Relaxed structures from a DFT study of a free-standing (011) film of 8 cation layers cut from monoclinic (P21/c) HfO2; with 1 H2O taken up on each face per 37 Å² cell

They can include metastable forms, forms that only their symmetry keeps from distorting, and reference structures, such as a clean host or a free molecule. Many lattices were held, and may come from another functional. Learned potentials proposed many of the starting structures, and made any amorphous part.

A film (4 H, 16 Hf and 34 O atoms), relaxed in r2SCAN+rVV10:
54
Lattice="5.0868 0 0 0.8486 7.3276 0 0 0 32.3" pbc="T T F"
H 2.261 4.347 7.007
O 2.592 4.413 7.898
H 4.159 6.679 8.673
O 3.331 0.061 9.324
O 0.697 2.79 9.712
Hf 2.142 4.335 9.794
O 1.543 6.41 9.855
Hf 1.664 0.984 10.144
O 3.004 2.524 10.506
O 3.916 4.906 10.615
Hf 5.08 6.462 11.224
Hf 4.646 3.096 11.515
O 0.131 1.05 11.583
O 1.091 4.602 11.682
O 2.516 0.181 11.829
O 3.456 3.668 13.113
O 5.678 6.481 13.291
Hf 1.304 0.647 13.431
O 0.688 2.684 13.446
Hf 1.736 4.608 13.708
O 2.905 6.18 14.269
O 3.03 1.212 14.371
Hf 4.196 2.783 14.911
O 5.256 4.705 15.193
Hf 4.623 6.74 15.234
O 0.252 0.893 15.34
O 2.482 3.734 15.5
O 3.444 7.29 16.803
O 4.826 2.802 16.963
Hf 1.303 4.283 17.07
O 5.757 6.317 17.11
Hf 0.881 0.912 17.393
O 2.047 2.483 17.933
O 3.02 4.842 18.035
Hf 4.19 6.415 18.595
O 4.389 1.011 18.857
Hf 3.774 3.048 18.872
O 5.335 4.542 19.012
O 1.621 0.025 19.191
O 2.562 3.514 20.474
O 4.837 6.421 20.621
O 4.947 2.645 20.719
Hf 0.432 0.599 20.789
Hf 0.846 4.56 21.079
O 2.008 6.116 21.693
O 2.075 1.171 21.795
Hf 3.414 2.711 22.159
O 4.383 4.612 22.446
Hf 3.786 6.687 22.508
O 4.381 0.905 22.59
O 1.746 3.633 22.979
H 1.769 4.344 23.629
O 3.344 6.606 24.405
H 3.679 6.686 25.293

A film (4 H, 16 Hf and 34 O atoms), relaxed in r2SCAN+rVV10:
54
Lattice="5.0868 0 0 0.8486 7.3276 0 0 0 32.3" pbc="T T F"
H 2.218 4.354 7.024
O 2.543 4.426 7.917
H 4.111 6.691 8.692
O 3.283 0.073 9.342
O 0.648 2.802 9.73
Hf 2.093 4.347 9.812
O 1.495 6.422 9.874
Hf 1.615 0.996 10.162
O 2.955 2.536 10.523
O 3.868 4.919 10.633
Hf 5.031 6.474 11.242
Hf 4.597 3.108 11.533
O 5.169 1.062 11.601
O 1.041 4.614 11.7
O 2.468 0.195 11.847
O 3.406 3.678 13.13
O 5.629 6.493 13.309
Hf 1.254 0.659 13.449
O 0.639 2.696 13.465
Hf 1.687 4.62 13.726
O 2.858 6.192 14.283
O 2.979 1.224 14.392
Hf 4.146 2.794 14.929
O 5.207 4.717 15.21
Hf 4.573 6.751 15.252
O 0.202 0.903 15.358
O 2.435 3.749 15.519
O 3.391 7.294 16.82
O 4.775 2.813 16.981
Hf 1.253 4.292 17.087
O 5.706 6.327 17.13
Hf 0.831 0.923 17.41
O 2.001 2.493 17.943
O 2.965 4.852 18.062
Hf 4.139 6.423 18.614
O 4.34 1.02 18.874
Hf 3.722 3.055 18.892
O 5.283 4.546 19.032
O 1.575 0.047 19.208
O 2.505 3.505 20.495
O 4.784 6.429 20.636
O 4.893 2.648 20.744
Hf 0.38 0.599 20.807
Hf 0.793 4.565 21.096
O 1.969 6.114 21.681
O 2.017 1.17 21.833
Hf 3.359 2.712 22.179
O 4.332 4.621 22.469
Hf 3.731 6.688 22.538
O 4.326 0.902 22.617
O 1.701 3.646 23.005
H 1.736 4.364 23.647
O 3.221 6.585 24.412
H 3.086 6.962 25.276

A film (4 H, 16 Hf and 34 O atoms), relaxed in r2SCAN+rVV10:
54
Lattice="5.0868 0 0 0.8486 7.3276 0 0 0 32.1" pbc="T T F"
H 3.022 4.723 6.99
O 2.539 4.286 7.686
H 3.951 0.277 8.523
O 4.136 7.316 9.152
O 0.68 2.764 9.526
Hf 2.128 4.325 9.581
O 1.513 6.417 9.644
Hf 1.665 0.981 9.967
O 2.998 2.519 10.295
O 3.87 4.891 10.468
Hf 5.062 6.437 11.031
Hf 4.627 3.085 11.335
O 5.204 1.034 11.401
O 1.072 4.587 11.488
O 2.499 0.159 11.643
O 3.429 3.634 12.929
O 5.658 6.46 13.103
Hf 1.28 0.625 13.245
O 0.668 2.667 13.262
Hf 1.714 4.587 13.52
O 2.886 6.157 14.079
O 3.007 1.188 14.187
Hf 4.173 2.759 14.726
O 5.235 4.682 15.005
Hf 4.602 6.717 15.046
O 0.231 0.87 15.152
O 2.461 3.713 15.314
O 3.422 7.264 16.615
O 4.804 2.779 16.777
Hf 1.281 4.259 16.882
O 5.735 6.294 16.922
Hf 0.86 0.888 17.205
O 2.026 2.459 17.745
O 2.999 4.818 17.847
Hf 4.169 6.39 18.407
O 4.368 0.986 18.669
Hf 3.752 3.024 18.685
O 5.313 4.518 18.825
O 1.599 0.001 19.003
O 2.54 3.491 20.287
O 4.813 6.397 20.433
O 4.925 2.621 20.532
Hf 0.409 0.575 20.601
Hf 0.824 4.537 20.891
O 1.986 6.093 21.504
O 2.053 1.147 21.607
Hf 3.392 2.687 21.971
O 4.361 4.589 22.26
Hf 3.763 6.663 22.321
O 4.359 0.881 22.402
O 1.724 3.608 22.792
H 1.745 4.318 23.442
O 3.315 6.587 24.216
H 3.637 6.666 25.11
